Relaxed structures: bilayer VF4

The layers stand free in vacuum.

One layer alone (8 F and 2 V atoms), relaxed in r2SCAN+rVV10:
10
Lattice="4.9048 0 0 0 5.3106 0 0 0 22.68" pbc="T T F"
F 0.631 2.362 12.051
F 1.822 5.018 12.051
F 3.361 1.477 13.139
F 3.996 4.133 13.139
V 4.904 2.507 13.649
V 2.453 5.162 13.649
F 0.907 0.887 14.159
F 1.546 3.542 14.159
F 3.085 0.017 15.246
F 4.273 2.672 15.246
